Relaxed structures from a DFT study of interstitial Co inside the layer in free-standing monolayer 1T-SnS2

They can include metastable forms and reference structures, such as a clean host or a free molecule. Learned potentials proposed many of the starting structures, and made any amorphous part.

A slab (CoS72Sn36, charge +1, net moment 2 μB), relaxed in HSE06:
109
Lattice="21.9573 0 0 -10.9787 19.0156 0 0 0 19" pbc="T T F"
S 12.809 1.062 7.931
S 16.462 1.065 7.937
S 10.974 4.223 7.939
S 14.635 4.226 7.938
S 18.285 4.229 7.939
S -1.844 7.389 7.935
S 1.823 7.392 7.93
S 5.487 7.394 7.923
S 9.149 7.388 7.924
S 12.806 7.392 7.932
S 16.462 7.392 7.938
S -3.668 10.555 7.931
S -0.01 10.561 7.913
S 3.654 10.562 7.905
S 7.318 10.561 7.906
S 10.981 10.562 7.925
S 14.635 10.563 7.94
S -1.837 13.729 7.928
S 1.823 13.733 7.907
S 5.485 13.733 7.906
S 9.144 13.73 7.924
S -0.004 16.905 7.929
S 3.654 16.907 7.915
S 7.315 16.904 7.932
S 5.54 1.095 7.964
S 9.16 1.055 7.951
S 20.126 1.071 7.984
S -0.018 4.212 7.983
S 3.661 4.232 7.981
S 7.308 4.212 7.964
S -5.486 13.718 7.951
S 12.81 13.744 7.965
S -7.331 16.832 7.965
S -3.661 16.899 7.967
S 10.97 16.893 7.985
S 1.821 1.054 8.171
Sn -7.079 18.873 9.264
Sn 9.166 3.178 9.407
Sn 12.808 3.173 9.392
Sn 16.449 3.175 9.398
Sn 20.077 3.194 9.397
Sn 10.979 6.341 9.386
Sn 14.629 6.34 9.389
Sn 18.28 6.346 9.398
Sn -0.023 6.389 9.396
Sn 3.667 6.384 9.395
Sn 7.327 6.359 9.385
Sn -1.837 9.516 9.378
Sn 1.825 9.523 9.362
Sn 5.489 9.519 9.359
Sn 9.144 9.506 9.369
Sn 12.803 9.5 9.386
Sn 16.461 9.5 9.391
Sn -3.647 12.65 9.391
Sn 0.004 12.672 9.364
Sn 3.654 12.676 9.352
Sn 7.305 12.665 9.36
Sn 10.961 12.653 9.387
Sn 14.636 12.652 9.408
Sn -5.436 15.771 9.434
Sn -1.805 15.828 9.388
Sn 1.832 15.839 9.364
Sn 5.47 15.836 9.364
Sn 9.109 15.81 9.398
Sn -3.571 19.001 9.434
Sn 0.026 19.011 9.391
Sn 3.645 19.011 9.379
Sn 7.261 19.004 9.398
Sn 5.514 3.212 9.464
Sn 1.824 3.316 9.454
Sn 12.78 15.797 9.466
Sn 10.844 18.941 9.457
Co 2.229 0.819 10.798
S 10.989 2.108 10.846
S 14.637 2.106 10.841
S 9.148 5.29 10.842
S 12.805 5.282 10.84
S 16.461 5.282 10.845
S -3.657 8.449 10.841
S 14.633 8.448 10.84
S -0.012 8.484 10.835
S 3.656 8.481 10.827
S 7.315 8.468 10.823
S 10.969 8.452 10.83
S -5.483 11.607 10.846
S -1.821 11.617 10.833
S 1.83 11.624 10.814
S 5.479 11.622 10.811
S 9.128 11.609 10.823
S 12.798 11.61 10.843
S 0.014 14.777 10.827
S 3.652 14.781 10.814
S 7.287 14.771 10.829
S 1.834 17.947 10.833
S 5.451 17.947 10.837
S 7.343 2.101 10.871
S 18.301 2.112 10.852
S -1.831 5.274 10.851
S 5.503 5.341 10.861
S 1.79 5.382 10.876
S 10.93 14.741 10.863
S -7.3 14.768 10.872
S -3.622 14.755 10.864
S -5.408 17.909 10.871
S -1.784 17.937 10.865
S 9.039 17.937 10.879
S 0.067 2.07 10.973
S 3.692 2.456 11.09
S -9.432 17.749 11.095

A slab (CoS72Sn36, net moment 3 μB), relaxed in HSE06:
109
Lattice="21.9573 0 0 -10.9787 19.0156 0 0 0 19" pbc="T T F"
S 19.72 1.245 7.86
S 10.945 16.449 7.856
S 2.107 1.212 8.086
S 0.043 4.241 8.119
S 12.817 13.666 8.147
S -7.28 16.925 8.117
S 7.296 16.885 8.055
Co 9.596 18.21 8.132
S 16.344 1.048 8.163
S 5.598 1.09 8.17
S 9.179 1.071 8.21
S 12.77 1.061 8.207
S 7.36 4.245 8.225
S 10.985 4.23 8.236
S 14.613 4.229 8.208
S 3.746 4.296 8.171
S 18.248 4.259 8.15
S -1.836 7.398 8.163
S 1.846 7.404 8.172
S 5.521 7.406 8.21
S 9.16 7.391 8.235
S 12.805 7.388 8.226
S 16.45 7.396 8.198
S 3.658 10.547 8.186
S 7.307 10.521 8.205
S 10.974 10.533 8.205
S 14.634 10.54 8.197
S -3.67 10.553 8.182
S -0.008 10.555 8.174
S 9.084 13.623 8.16
S -5.485 13.719 8.161
S -1.837 13.724 8.173
S 1.808 13.716 8.172
S 5.458 13.698 8.161
S -3.639 16.905 8.171
S -0.011 16.903 8.187
S 3.618 16.887 8.162
Sn 20.122 3.166 9.512
Sn 12.807 15.836 9.51
Sn 3.78 0.032 9.574
Sn 7.364 0.005 9.645
Sn 18.165 0.016 9.581
Sn 0.321 0.181 9.646
Sn 1.922 3.25 9.575
Sn 16.447 3.174 9.63
Sn 0.003 6.338 9.592
Sn 18.293 6.335 9.625
Sn 3.69 6.368 9.645
Sn -1.835 9.499 9.623
Sn 1.821 9.501 9.627
Sn 16.465 9.501 9.647
Sn 7.284 12.624 9.64
Sn 10.976 12.649 9.626
Sn -3.666 12.669 9.622
Sn -0.016 12.663 9.624
Sn 3.635 12.658 9.621
Sn 14.637 12.667 9.622
Sn 9.1 15.715 9.578
Sn -5.484 15.842 9.589
Sn -1.836 15.835 9.626
Sn 1.805 15.827 9.621
Sn 5.44 15.813 9.589
Sn 3.6 19.004 9.642
Sn 5.537 3.192 9.663
Sn 9.169 3.175 9.69
Sn 12.806 3.167 9.683
Sn 7.338 6.346 9.69
Sn 10.988 6.339 9.693
Sn 14.638 6.338 9.671
Sn 5.486 9.497 9.66
Sn 9.15 9.499 9.681
Sn 12.812 9.501 9.668
Sn -0.007 19.011 9.662
S 9.048 17.895 10.848
S 18.304 2.101 11.025
S 0.034 2.222 11.022
S -1.815 5.243 11.024
S -7.342 14.814 11.021
S 7.273 14.764 11.048
S 10.976 14.794 11.021
S -9.033 17.926 11.021
S 5.448 17.925 11.049
S 3.699 2.131 11.071
S 7.344 2.115 11.122
S 10.987 2.102 11.135
S 14.641 2.105 11.108
S 1.846 5.301 11.063
S 5.508 5.296 11.122
S 9.163 5.286 11.144
S 12.82 5.281 11.134
S 16.474 5.271 11.097
S -3.654 8.441 11.085
S -0.006 8.434 11.069
S 3.653 8.458 11.102
S 7.319 8.458 11.133
S 10.988 8.456 11.132
S 14.646 8.452 11.117
S -5.492 11.625 11.083
S -1.84 11.61 11.077
S 1.814 11.609 11.08
S 5.461 11.608 11.098
S 9.148 11.619 11.105
S 12.806 11.624 11.094
S -3.674 14.786 11.067
S -0.013 14.775 11.08
S 3.639 14.773 11.068
S -1.824 17.942 11.102
S 1.809 17.933 11.1
S -5.461 17.956 11.061

A slab (CoS72Sn36, charge -1), relaxed in r2SCAN+rVV10:
109
Lattice="21.931 0 0 -10.9655 18.9928 0 0 0 19" pbc="T T F"
S 1.825 1.052 7.796
S 5.601 1.091 8.108
S 19.987 1.096 8.1
S -0.093 4.306 8.107
S 3.746 4.306 8.107
S -7.282 16.761 8.106
S 10.941 16.763 8.098
S 9.175 1.062 8.233
S 12.793 1.061 8.247
S 16.413 1.065 8.227
S -1.851 7.415 8.24
S 1.826 7.43 8.197
S 5.506 7.414 8.231
S 7.314 10.549 8.244
S -0.009 10.563 8.238
S 3.661 10.562 8.231
S -5.469 13.683 8.238
S -1.823 13.704 8.238
S 1.825 13.717 8.232
S 5.476 13.704 8.225
S 9.128 13.682 8.224
S -3.618 16.861 8.198
S 0.012 16.884 8.233
S 3.64 16.885 8.226
S 7.274 16.863 8.184
S 7.285 4.206 8.286
S 10.961 4.223 8.268
S 14.626 4.225 8.269
S 18.302 4.209 8.288
S 9.138 7.381 8.267
S 12.795 7.387 8.275
S 16.45 7.383 8.274
S -3.658 10.55 8.258
S 10.973 10.554 8.266
S 14.619 10.554 8.273
S 12.796 13.746 8.285
Sn 1.825 3.32 9.327
Sn -7.176 18.914 9.332
Sn 10.834 18.918 9.323
Sn 9.123 15.811 9.65
Sn 10.971 0.003 9.71
Sn 14.617 0.002 9.705
Sn 9.12 3.163 9.732
Sn 12.793 3.167 9.725
Sn 16.466 3.164 9.73
Sn -3.643 6.317 9.737
Sn 7.299 6.317 9.73
Sn 10.962 6.329 9.736
Sn 14.625 6.329 9.739
Sn -0.006 6.355 9.666
Sn 3.662 6.354 9.661
Sn -5.482 9.497 9.734
Sn -1.83 9.5 9.719
Sn 1.828 9.504 9.687
Sn 5.487 9.5 9.708
Sn 9.139 9.497 9.722
Sn 12.794 9.501 9.737
Sn -7.316 12.679 9.734
Sn -3.654 12.658 9.718
Sn 0.001 12.663 9.704
Sn 3.656 12.663 9.696
Sn 7.31 12.658 9.702
Sn 10.973 12.679 9.726
Sn -5.465 15.81 9.665
Sn -1.821 15.825 9.688
Sn 1.829 15.828 9.697
Sn 5.478 15.825 9.674
Sn -3.631 18.988 9.662
Sn 7.289 18.989 9.652
Sn -1.757 3.125 9.766
Sn 5.413 3.126 9.766
Sn -9.138 15.908 9.762
Co 1.829 1.057 10.127
S 1.829 5.237 11.034
S -5.516 17.958 11.035
S 9.171 17.956 11.024
S 7.303 14.777 11.145
S 5.483 17.928 11.147
S 0.017 2.101 11.198
S 3.642 2.099 11.2
S 7.319 2.078 11.172
S 10.969 2.107 11.185
S 14.619 2.106 11.183
S 18.267 2.074 11.168
S -1.801 5.299 11.175
S 5.458 5.301 11.171
S 9.139 5.277 11.201
S 12.793 5.274 11.199
S 16.448 5.275 11.204
S -3.652 8.445 11.193
S 0.01 8.448 11.161
S 3.65 8.449 11.155
S 7.309 8.447 11.183
S 10.963 8.444 11.197
S 14.621 8.443 11.203
S -5.479 11.608 11.192
S -1.822 11.61 11.182
S 1.831 11.61 11.164
S 5.481 11.611 11.17
S 9.133 11.609 11.179
S 12.791 11.608 11.201
S -7.278 14.783 11.173
S -3.645 14.777 11.161
S 0.004 14.774 11.165
S 3.658 14.774 11.157
S 10.93 14.782 11.165
S -1.825 17.93 11.157
S 1.83 17.934 11.172
S -9.137 17.958 11.195

A slab (CoS72Sn36, charge -1), relaxed in HSE06:
109
Lattice="21.9573 0 0 -10.9787 19.0156 0 0 0 19" pbc="T T F"
S 1.832 1.055 7.78
S 5.611 1.1 8.133
S 20.006 1.099 8.137
S -0.1 4.308 8.132
S 3.76 4.31 8.131
S -7.297 16.776 8.134
S 10.955 16.776 8.138
S 1.83 7.438 8.216
S -3.623 16.882 8.217
S 7.282 16.881 8.224
S 9.186 1.067 8.267
S 12.809 1.066 8.288
S 16.432 1.066 8.27
S 7.291 4.209 8.332
S 10.975 4.231 8.318
S 14.642 4.23 8.318
S 18.326 4.208 8.332
S -1.857 7.421 8.264
S 5.517 7.422 8.267
S 9.151 7.39 8.319
S 12.808 7.395 8.328
S 16.465 7.389 8.316
S -3.668 10.559 8.283
S -0.01 10.574 8.254
S 3.671 10.574 8.257
S 7.328 10.56 8.289
S 10.984 10.566 8.32
S 14.631 10.565 8.317
S -5.481 13.697 8.265
S -1.827 13.72 8.254
S 1.831 13.734 8.252
S 5.488 13.721 8.26
S 9.139 13.698 8.271
S 12.807 13.767 8.334
S 0.014 16.908 8.256
S 3.648 16.907 8.26
Sn 1.83 3.311 9.316
Sn -7.195 18.945 9.323
Sn 10.855 18.944 9.328
Sn 10.983 0.002 9.727
Sn 14.635 0.001 9.73
Sn -0.004 6.358 9.67
Sn 3.664 6.358 9.671
Sn -1.833 9.51 9.723
Sn 1.83 9.514 9.688
Sn 5.492 9.51 9.728
Sn -3.659 12.673 9.724
Sn 0.001 12.678 9.701
Sn 3.659 12.678 9.705
Sn 7.318 12.673 9.731
Sn -5.474 15.832 9.672
Sn -1.824 15.843 9.688
Sn 1.83 15.846 9.705
Sn 5.484 15.843 9.695
Sn 9.134 15.832 9.678
Sn -3.639 19.01 9.672
Sn 7.299 19.01 9.677
Sn -1.75 3.123 9.795
Sn 5.41 3.124 9.793
Sn 9.128 3.166 9.758
Sn 12.808 3.169 9.759
Sn 16.489 3.166 9.76
Sn -3.646 6.323 9.756
Sn 7.306 6.323 9.758
Sn 10.974 6.336 9.774
Sn 14.643 6.336 9.773
Sn -5.489 9.508 9.755
Sn 9.148 9.508 9.76
Sn 12.809 9.513 9.774
Sn -7.326 12.697 9.758
Sn 10.986 12.697 9.761
Sn -9.149 15.938 9.796
Co 1.83 1.058 10.114
S 1.83 5.24 11.018
S -5.524 17.979 11.021
S 9.184 17.979 11.027
S 0.011 8.458 11.147
S 3.648 8.458 11.149
S -3.648 14.795 11.148
S -1.829 17.946 11.149
S 0.017 2.103 11.203
S 3.644 2.102 11.201
S 7.326 2.074 11.176
S 10.979 2.104 11.196
S 14.637 2.104 11.197
S 18.291 2.075 11.179
S -1.799 5.309 11.175
S 5.459 5.308 11.175
S 9.145 5.28 11.217
S 12.809 5.278 11.219
S 16.472 5.281 11.216
S -3.652 8.457 11.192
S 7.311 8.456 11.196
S 10.976 8.453 11.22
S 14.643 8.454 11.218
S -5.48 11.625 11.193
S -1.822 11.625 11.168
S 1.829 11.623 11.151
S 5.481 11.625 11.173
S 9.141 11.624 11.198
S 12.81 11.625 11.218
S -7.281 14.803 11.176
S 0.001 14.788 11.15
S 3.656 14.788 11.154
S 7.307 14.796 11.155
S 10.943 14.803 11.18
S 5.488 17.947 11.154
S -9.147 17.98 11.203
S 1.829 17.95 11.172

A slab (CoS72Sn36, charge -2, net moment 1 μB), relaxed in r2SCAN+rVV10:
109
Lattice="21.931 0 0 -10.9655 18.9928 0 0 0 19" pbc="T T F"
S 1.833 1.067 7.789
S 5.6 1.097 8.102
S 19.989 1.103 8.098
S -0.094 4.312 8.12
S 3.741 4.311 8.12
S -7.291 16.757 8.095
S 10.95 16.763 8.091
S 9.172 1.055 8.228
S 12.791 1.061 8.244
S 16.411 1.059 8.223
S -1.856 7.407 8.244
S 1.825 7.435 8.206
S 5.507 7.406 8.237
S 0 10.569 8.244
S 3.65 10.567 8.238
S 7.324 10.552 8.248
S -5.472 13.669 8.235
S -1.822 13.704 8.24
S 1.824 13.703 8.233
S 5.475 13.704 8.227
S 9.128 13.669 8.223
S -3.613 16.865 8.192
S 0.001 16.892 8.228
S 3.65 16.893 8.222
S 7.269 16.867 8.179
S 7.272 4.213 8.289
S 10.968 4.232 8.266
S 14.612 4.233 8.266
S 18.309 4.217 8.289
S 9.134 7.38 8.272
S 12.79 7.372 8.274
S 16.448 7.383 8.277
S -3.672 10.553 8.259
S 10.957 10.556 8.267
S 14.628 10.557 8.272
S 12.794 13.743 8.284
Sn -7.179 18.911 9.311
Sn 10.839 18.917 9.314
Sn 1.824 3.331 9.355
Sn 9.123 15.808 9.645
Sn 7.288 18.991 9.646
Sn 10.97 0.002 9.708
Sn 14.615 0.002 9.703
Sn 9.119 3.164 9.731
Sn 12.791 3.167 9.725
Sn 16.463 3.166 9.729
Sn -3.647 6.32 9.741
Sn 7.297 6.318 9.737
Sn 10.96 6.329 9.74
Sn 14.621 6.33 9.742
Sn -0.011 6.364 9.676
Sn 3.663 6.362 9.672
Sn -1.834 9.505 9.728
Sn 1.827 9.509 9.698
Sn 5.487 9.505 9.718
Sn 9.137 9.496 9.729
Sn 12.791 9.499 9.742
Sn 16.446 9.496 9.738
Sn -7.318 12.675 9.735
Sn -3.655 12.657 9.722
Sn 0 12.665 9.711
Sn 3.654 12.666 9.703
Sn 7.309 12.658 9.707
Sn 10.971 12.675 9.729
Sn -5.466 15.805 9.66
Sn -1.82 15.825 9.686
Sn 1.828 15.828 9.698
Sn 5.477 15.826 9.673
Sn -3.632 18.988 9.657
Sn -1.761 3.129 9.769
Sn 5.411 3.126 9.772
Sn -9.138 15.903 9.761
Co 1.833 1.056 10.122
S -5.521 17.966 11.025
S 9.171 17.965 11.017
S 1.827 5.255 11.05
S 7.296 14.778 11.147
S 5.485 17.932 11.144
S 0.022 2.105 11.199
S 3.633 2.104 11.201
S 7.311 2.069 11.173
S 10.975 2.099 11.188
S 14.61 2.098 11.185
S 18.274 2.069 11.169
S -1.806 5.299 11.183
S 5.458 5.3 11.181
S 9.136 5.284 11.207
S 12.79 5.272 11.203
S 16.447 5.283 11.209
S -3.665 8.439 11.203
S 0.017 8.449 11.175
S 3.639 8.449 11.169
S 7.316 8.441 11.195
S 10.949 8.436 11.207
S 14.631 8.436 11.211
S -5.482 11.608 11.196
S -1.821 11.629 11.193
S 1.83 11.614 11.174
S 5.479 11.629 11.181
S 9.132 11.608 11.186
S 12.79 11.621 11.208
S -7.285 14.777 11.173
S -3.639 14.777 11.162
S -0.009 14.771 11.171
S 3.67 14.772 11.163
S 10.934 14.778 11.166
S -1.829 17.932 11.155
S 1.829 17.948 11.174
S -9.137 17.953 11.191

A slab (CoS72Sn36, net moment 3 μB), relaxed in r2SCAN+rVV10:
109
Lattice="21.931 0 0 -10.9655 18.9928 0 0 0 19" pbc="T T F"
Sn 9.233 17.994 7.218
S 1.749 1.009 8.843
S 5.473 1.046 8.782
S 16.484 1.034 8.845
S 20.119 1.009 8.829
S 9.14 1.053 8.783
S 12.806 1.05 8.796
S -0.036 4.241 8.795
S 3.642 4.216 8.783
S 7.307 4.218 8.783
S 10.973 4.219 8.791
S 14.638 4.213 8.81
S -1.831 7.39 8.809
S 1.828 7.395 8.779
S 5.482 7.388 8.783
S 9.141 7.392 8.791
S 12.798 7.388 8.802
S 16.454 7.38 8.809
S -3.654 10.551 8.801
S 0 10.555 8.792
S 3.661 10.559 8.786
S 7.313 10.564 8.795
S 10.968 10.569 8.81
S 14.619 10.558 8.809
S -5.48 13.711 8.808
S -1.823 13.714 8.792
S 1.833 13.719 8.802
S 5.478 13.746 8.821
S 9.139 13.757 8.844
S -7.309 16.84 8.794
S -3.646 16.877 8.778
S 0.01 16.883 8.786
S 3.679 16.863 8.821
S 7.357 16.909 8.754
S 10.935 16.918 8.829
S 18.313 4.202 8.854
S 12.797 13.756 8.853
Sn 3.582 0.004 10.235
Sn 7.287 0.004 10.245
Sn 1.795 3.099 10.235
Sn 5.457 3.15 10.246
Sn 9.127 3.163 10.248
Sn 3.648 6.307 10.246
Sn 7.304 6.322 10.248
Sn 10.956 0.005 10.253
Sn 14.623 0.004 10.269
Sn 18.327 0.016 10.348
Sn 12.794 3.165 10.263
Sn 16.461 3.167 10.291
Sn -3.65 6.343 10.288
Sn 0.019 6.334 10.261
Sn 10.963 6.329 10.257
Sn 14.623 6.331 10.273
Sn -5.479 9.498 10.27
Sn -1.824 9.496 10.266
Sn 1.829 9.488 10.25
Sn 5.483 9.485 10.253
Sn 9.139 9.496 10.263
Sn 12.795 9.497 10.272
Sn 3.643 12.64 10.268
Sn -7.297 12.659 10.287
Sn -3.653 12.664 10.265
Sn -0.005 12.658 10.26
Sn 7.316 12.661 10.269
Sn 10.974 12.671 10.29
Sn -5.47 15.841 10.26
Sn -1.834 15.832 10.25
Sn 1.803 15.826 10.267
Sn 9.179 15.862 10.348
Co 0.019 0.011 10.35
Sn -1.781 3.239 10.378
Sn -9.051 15.831 10.375
Sn 5.401 15.779 10.355
S -0.023 2.055 11.661
S 3.655 2.109 11.722
S 7.309 2.113 11.712
S 10.966 2.11 11.718
S 14.623 2.105 11.74
S 1.829 5.263 11.703
S 5.485 5.272 11.712
S 9.138 5.275 11.716
S 12.792 5.274 11.728
S 16.446 5.281 11.748
S 0.009 8.449 11.725
S 3.657 8.437 11.711
S 7.311 8.44 11.718
S 10.964 8.44 11.728
S 14.622 8.441 11.735
S -3.656 8.454 11.741
S -5.472 11.598 11.741
S -1.825 11.608 11.73
S 1.823 11.597 11.726
S 5.483 11.606 11.724
S 9.135 11.609 11.739
S 12.798 11.601 11.747
S -3.644 14.775 11.725
S -0.01 14.772 11.726
S 7.293 14.793 11.73
S -9.197 17.943 11.66
S -5.492 17.944 11.703
S -1.83 17.94 11.711
S 1.828 17.937 11.724
S 5.493 17.911 11.731
S 9.188 17.965 11.691
S 18.285 2.125 11.769
S -1.822 5.338 11.782
S -7.253 14.745 11.781
S 3.607 14.743 11.773
S 10.984 14.771 11.768

A slab (CoS72Sn36, net moment 3 μB), relaxed in HSE06:
109
Lattice="21.9573 0 0 -10.9787 19.0156 0 0 0 19" pbc="T T F"
Sn 9.238 18.011 7.22
S 5.482 1.048 8.811
S 20.116 1.01 8.822
S 9.153 1.055 8.81
S 12.822 1.051 8.824
S -0.037 4.247 8.825
S 3.648 4.225 8.812
S 7.316 4.224 8.809
S 10.988 4.224 8.816
S 14.657 4.216 8.834
S -1.831 7.399 8.828
S 1.833 7.405 8.803
S 5.49 7.399 8.811
S 9.152 7.403 8.816
S 12.814 7.397 8.823
S 16.474 7.387 8.826
S -3.657 10.564 8.816
S 0.003 10.569 8.812
S 3.666 10.572 8.813
S 7.321 10.578 8.825
S 10.98 10.583 8.832
S 14.636 10.57 8.824
S -5.485 13.73 8.825
S -1.824 13.733 8.811
S 1.836 13.737 8.829
S -7.318 16.861 8.821
S -3.649 16.9 8.801
S 0.011 16.904 8.812
S 7.371 16.931 8.772
S 10.935 16.918 8.824
S 1.783 1.03 8.851
S 16.498 1.034 8.875
S 18.342 4.205 8.883
S 5.482 13.765 8.855
S 9.145 13.771 8.873
S 12.813 13.779 8.877
S 3.684 16.88 8.855
Sn 3.588 0.004 10.248
Sn 1.798 3.104 10.25
Co 0.018 0.012 10.331
Sn 7.298 0.006 10.257
Sn 10.97 0.006 10.266
Sn 14.641 0.004 10.285
Sn 5.464 3.154 10.257
Sn 9.139 3.168 10.258
Sn 12.81 3.169 10.273
Sn 16.482 3.169 10.301
Sn 0.021 6.346 10.269
Sn 3.654 6.317 10.259
Sn 7.314 6.33 10.258
Sn 10.977 6.337 10.264
Sn 14.641 6.338 10.278
Sn -3.655 6.353 10.291
Sn -5.485 9.51 10.268
Sn -1.826 9.509 10.267
Sn 1.832 9.501 10.259
Sn 5.49 9.497 10.267
Sn 9.15 9.509 10.273
Sn 12.81 9.51 10.276
Sn -7.304 12.673 10.287
Sn -3.657 12.679 10.265
Sn -0.006 12.673 10.265
Sn 3.646 12.654 10.281
Sn 7.325 12.677 10.285
Sn 10.986 12.688 10.297
Sn 1.803 15.845 10.28
Sn -5.473 15.861 10.266
Sn -1.836 15.851 10.257
Sn 18.354 0.011 10.351
Sn -1.779 3.255 10.403
Sn -9.051 15.846 10.395
Sn 5.396 15.792 10.382
Sn 9.187 15.889 10.352
S -0.025 2.09 11.676
S 3.661 2.113 11.721
S 7.32 2.117 11.707
S 10.979 2.115 11.714
S 14.641 2.11 11.737
S 1.832 5.275 11.699
S 5.494 5.28 11.708
S 9.151 5.283 11.709
S 12.809 5.282 11.72
S 16.468 5.29 11.737
S 3.66 8.449 11.707
S -3.662 8.467 11.727
S 0.007 8.463 11.716
S 7.322 8.451 11.714
S 10.98 8.451 11.719
S 14.642 8.453 11.721
S -5.477 11.611 11.725
S -1.829 11.621 11.717
S 1.822 11.611 11.72
S 5.488 11.62 11.723
S 9.15 11.624 11.736
S 12.815 11.616 11.734
S -3.647 14.79 11.713
S -0.013 14.788 11.719
S 7.301 14.812 11.726
S -9.181 17.947 11.672
S 5.499 17.933 11.726
S -5.494 17.964 11.696
S -1.831 17.961 11.705
S 1.828 17.958 11.722
S 9.17 17.971 11.708
S 18.313 2.125 11.759
S -1.826 5.359 11.78
S -7.252 14.754 11.775
S 3.602 14.757 11.779
S 10.999 14.795 11.757

A slab (CoS72Sn36, charge +2, net moment 3 μB), relaxed in HSE06:
109
Lattice="21.9573 0 0 -10.9787 19.0156 0 0 0 19" pbc="T T F"
S 7.401 4.27 7.394
S 18.22 4.271 7.392
S 12.812 13.641 7.394
S 5.445 1.07 7.549
S 9.142 1.052 7.494
S 12.812 1.052 7.493
S 16.482 1.052 7.494
S 20.181 1.07 7.549
S 0.015 4.173 7.549
S 3.651 4.173 7.55
S 10.999 4.226 7.465
S 14.625 4.225 7.465
S -1.819 7.385 7.494
S 1.833 7.366 7.517
S 5.485 7.385 7.494
S 9.161 7.407 7.465
S 12.811 7.393 7.462
S 16.462 7.407 7.465
S 10.975 10.547 7.465
S 14.648 10.547 7.465
S -3.654 10.564 7.492
S 0.008 10.557 7.506
S 3.658 10.557 7.506
S 7.32 10.564 7.492
S -5.489 13.742 7.494
S -1.829 13.738 7.506
S 1.833 13.732 7.509
S 5.495 13.738 7.506
S 9.155 13.742 7.493
S -7.353 16.935 7.549
S -3.679 16.914 7.517
S -0.003 16.9 7.506
S 3.67 16.9 7.506
S 7.346 16.915 7.516
S 11.02 16.936 7.549
S 1.833 1.055 7.622
Sn 5.651 3.259 8.794
Sn 19.971 3.26 8.789
Sn 12.812 15.662 8.793
Sn 9.201 3.174 8.916
Sn 12.811 3.169 8.934
Sn 16.422 3.173 8.917
Sn 10.992 6.343 8.92
Sn 14.631 6.343 8.92
Sn 7.352 6.376 8.917
Sn 18.271 6.377 8.917
Sn -5.487 9.506 8.934
Sn -1.826 9.517 8.947
Sn 5.492 9.517 8.947
Sn 9.153 9.506 8.933
Sn 12.811 9.494 8.92
Sn 10.963 12.63 8.917
Sn 14.661 12.63 8.916
Sn -3.646 12.67 8.948
Sn 7.313 12.67 8.947
Sn 0.013 19.008 8.948
Sn 3.654 19.008 8.947
Sn 1.833 3.189 9.026
Sn -0.006 6.359 8.968
Sn 3.673 6.358 8.968
Sn 1.833 9.514 8.962
Sn 0.007 12.677 8.961
Sn 3.66 12.677 8.96
Sn -5.472 15.825 8.968
Sn -1.819 15.84 8.962
Sn 1.833 15.841 8.961
Sn 5.486 15.841 8.962
Sn 9.138 15.825 8.967
Sn -7.295 19.002 9.022
Sn -3.632 19.011 8.969
Sn 7.299 19.011 8.968
Sn 10.964 19.003 9.025
S 10.98 2.114 10.392
S 14.643 2.113 10.392
S 7.299 2.151 10.359
S 18.326 2.152 10.357
S -1.849 5.238 10.357
S 5.515 5.24 10.359
S 1.833 5.284 10.432
S 9.15 5.279 10.362
S 12.812 5.283 10.377
S 16.473 5.28 10.362
S -3.658 8.447 10.392
S -0.003 8.446 10.414
S 3.669 8.446 10.413
S 7.324 8.447 10.392
S 10.984 8.449 10.377
S 14.639 8.448 10.377
S -5.489 11.619 10.392
S -1.828 11.617 10.406
S 1.833 11.616 10.414
S 5.495 11.618 10.406
S 9.155 11.619 10.392
S 12.812 11.621 10.362
S -7.362 14.789 10.358
S -3.661 14.784 10.414
S 0.001 14.789 10.414
S 3.665 14.789 10.414
S 7.328 14.785 10.413
S 11.028 14.789 10.358
S -5.483 17.955 10.433
S -1.826 17.964 10.414
S 1.833 17.96 10.407
S 5.492 17.964 10.413
S 9.149 17.955 10.432
S 0.067 2.074 10.595
S 3.6 2.073 10.591
S -9.144 18.03 10.591
Co 1.833 1.054 11.608
